Relaxed structures: Y6MoO12

A uniaxial stress strained Y6MoO12 along [11-20]. Positive strain is tensile. The atoms and the rest of the lattice relaxed, so that the only stress is the imposed one.

Y6MoO12 (R-3), -3% uniaxial strain along [11-20], relaxed in r2SCAN:
{"group": "P-1", "cell": {"a": 6.335, "b": 6.347, "c": 6.518, "alpha": 98.89, "beta": 99.02, "gamma": 96.45}, "sites": [["Mo", "1a", 0, 0, 0], ["O", "2i", 0.0355, 0.9256, 0.7062], ["O", "2i", 0.0659, 0.2958, 0.9663], ["O", "2i", 0.1819, 0.5841, 0.4311], ["O", "2i", 0.2977, 0.9712, 0.077], ["O", "2i", 0.4018, 0.5661, 0.826], ["O", "2i", 0.4365, 0.1772, 0.5951], ["Y", "2i", 0.1415, 0.3135, 0.6137], ["Y", "2i", 0.3103, 0.6132, 0.1419], ["Y", "2i", 0.391, 0.8524, 0.6821]]}

Y6MoO12 (R-3), -3% uniaxial strain along [11-20], relaxed in PBEsol:
{"group": "P-1", "cell": {"a": 6.297, "b": 6.308, "c": 6.481, "alpha": 98.85, "beta": 99.0, "gamma": 96.42}, "sites": [["Mo", "1a", 0, 0, 0], ["O", "2i", 0.0358, 0.9254, 0.7049], ["O", "2i", 0.0661, 0.2973, 0.9658], ["O", "2i", 0.1821, 0.5834, 0.4317], ["O", "2i", 0.2993, 0.9709, 0.0774], ["O", "2i", 0.402, 0.5653, 0.8259], ["O", "2i", 0.4373, 0.1774, 0.5948], ["Y", "2i", 0.1415, 0.3137, 0.6152], ["Y", "2i", 0.3106, 0.6145, 0.142], ["Y", "2i", 0.3899, 0.8521, 0.6816]]}

Y6MoO12 (R-3), -1.5% uniaxial strain along [11-20], relaxed in r2SCAN:
{"group": "P-1", "cell": {"a": 6.382, "b": 6.39, "c": 6.473, "alpha": 98.73, "beta": 98.82, "gamma": 97.53}, "sites": [["Mo", "1a", 0, 0, 0], ["O", "2i", 0.034, 0.9256, 0.7057], ["O", "2i", 0.0694, 0.2954, 0.9665], ["O", "2i", 0.1792, 0.5881, 0.4318], ["O", "2i", 0.2963, 0.9695, 0.0754], ["O", "2i", 0.4053, 0.5669, 0.8246], ["O", "2i", 0.4345, 0.177, 0.5935], ["Y", "2i", 0.1427, 0.3138, 0.6123], ["Y", "2i", 0.3116, 0.6123, 0.1424], ["Y", "2i", 0.3898, 0.8546, 0.6842]]}

Y6MoO12 (R-3), -1.5% uniaxial strain along [11-20], relaxed in PBEsol:
{"group": "P-1", "cell": {"a": 6.343, "b": 6.35, "c": 6.435, "alpha": 98.7, "beta": 98.79, "gamma": 97.5}, "sites": [["Mo", "1a", 0, 0, 0], ["O", "2i", 0.0343, 0.9254, 0.7043], ["O", "2i", 0.0696, 0.2969, 0.9661], ["O", "2i", 0.1794, 0.5876, 0.4324], ["O", "2i", 0.2979, 0.9692, 0.0757], ["O", "2i", 0.4056, 0.5661, 0.8245], ["O", "2i", 0.4353, 0.1772, 0.5931], ["Y", "2i", 0.1427, 0.314, 0.6136], ["Y", "2i", 0.3118, 0.6136, 0.1425], ["Y", "2i", 0.3886, 0.8544, 0.6838]]}

Y6MoO12 (R-3), +1.5% uniaxial strain along [11-20], relaxed in r2SCAN:
{"group": "P-1", "cell": {"a": 6.39, "b": 6.471, "c": 6.483, "alpha": 99.64, "beta": 98.35, "gamma": 98.47}, "sites": [["Mo", "1a", 0, 0, 0], ["O", "2i", 0.0312, 0.7061, 0.92], ["O", "2i", 0.0726, 0.9643, 0.2931], ["O", "2i", 0.1784, 0.4316, 0.5896], ["O", "2i", 0.2955, 0.0734, 0.9685], ["O", "2i", 0.41, 0.8235, 0.5701], ["O", "2i", 0.4329, 0.5954, 0.1747], ["Y", "2i", 0.1451, 0.6097, 0.3172], ["Y", "2i", 0.3116, 0.1415, 0.6119], ["Y", "2i", 0.3898, 0.6865, 0.8563]]}

Y6MoO12 (R-3), +1.5% uniaxial strain along [11-20], relaxed in PBEsol:
{"group": "P-1", "cell": {"a": 6.35, "b": 6.431, "c": 6.444, "alpha": 99.6, "beta": 98.32, "gamma": 98.44}, "sites": [["Mo", "1a", 0, 0, 0], ["O", "2i", 0.0315, 0.7047, 0.9197], ["O", "2i", 0.0729, 0.9638, 0.2945], ["O", "2i", 0.1785, 0.4323, 0.5891], ["O", "2i", 0.297, 0.0734, 0.968], ["O", "2i", 0.4107, 0.8233, 0.5695], ["O", "2i", 0.4336, 0.5949, 0.1749], ["Y", "2i", 0.1453, 0.6109, 0.3176], ["Y", "2i", 0.3119, 0.1415, 0.6132], ["Y", "2i", 0.3885, 0.6862, 0.8562]]}

Y6MoO12 (R-3), +3% uniaxial strain along [11-20], relaxed in r2SCAN:
{"group": "P-1", "cell": {"a": 6.351, "b": 6.51, "c": 6.539, "alpha": 100.65, "beta": 98.09, "gamma": 98.35}, "sites": [["Mo", "1a", 0, 0, 0], ["O", "2i", 0.0293, 0.7074, 0.9129], ["O", "2i", 0.0712, 0.9605, 0.2913], ["O", "2i", 0.1799, 0.431, 0.5882], ["O", "2i", 0.2962, 0.0724, 0.9697], ["O", "2i", 0.4119, 0.8239, 0.5728], ["O", "2i", 0.4332, 0.5986, 0.1729], ["Y", "2i", 0.1473, 0.6081, 0.3215], ["Y", "2i", 0.3095, 0.1398, 0.6125], ["Y", "2i", 0.3905, 0.687, 0.8566]]}

Y6MoO12 (R-3), +3% uniaxial strain along [11-20], relaxed in PBEsol:
{"group": "P-1", "cell": {"a": 6.31, "b": 6.47, "c": 6.499, "alpha": 100.61, "beta": 98.05, "gamma": 98.32}, "sites": [["Mo", "1a", 0, 0, 0], ["O", "2i", 0.0293, 0.706, 0.9124], ["O", "2i", 0.0716, 0.96, 0.2925], ["O", "2i", 0.1801, 0.4316, 0.5877], ["O", "2i", 0.2978, 0.0725, 0.9689], ["O", "2i", 0.4128, 0.8237, 0.5723], ["O", "2i", 0.434, 0.5983, 0.1731], ["Y", "2i", 0.1476, 0.6092, 0.3221], ["Y", "2i", 0.3096, 0.1397, 0.614], ["Y", "2i", 0.3893, 0.6867, 0.8564]]}

Y6MoO12 (R-3), +3% uniaxial strain along [11-20], other dimensions held, relaxed in r2SCAN:
{"group": "P-1", "cell": {"a": 6.431, "b": 6.543, "c": 6.543, "alpha": 100.26, "beta": 98.45, "gamma": 98.45}, "sites": [["Mo", "1a", 0, 0, 0], ["O", "2i", 0.0315, 0.7088, 0.914], ["O", "2i", 0.074, 0.9617, 0.291], ["O", "2i", 0.1789, 0.4308, 0.5901], ["O", "2i", 0.2938, 0.0755, 0.969], ["O", "2i", 0.4098, 0.824, 0.5719], ["O", "2i", 0.4317, 0.597, 0.1741], ["Y", "2i", 0.146, 0.608, 0.3199], ["Y", "2i", 0.3118, 0.1411, 0.6111], ["Y", "2i", 0.3908, 0.6863, 0.8566]]}

Y6MoO12 (R-3), +3% uniaxial strain along [11-20], other dimensions held, relaxed in PBEsol:
{"group": "P-1", "cell": {"a": 6.392, "b": 6.502, "c": 6.502, "alpha": 100.24, "beta": 98.42, "gamma": 98.42}, "sites": [["Mo", "1a", 0, 0, 0], ["O", "2i", 0.0317, 0.7074, 0.9135], ["O", "2i", 0.0744, 0.9611, 0.2923], ["O", "2i", 0.179, 0.4313, 0.5895], ["O", "2i", 0.2953, 0.0757, 0.9684], ["O", "2i", 0.4105, 0.8239, 0.5714], ["O", "2i", 0.4324, 0.5965, 0.1742], ["Y", "2i", 0.1462, 0.6091, 0.3205], ["Y", "2i", 0.3121, 0.1411, 0.6125], ["Y", "2i", 0.3896, 0.6859, 0.8565]]}
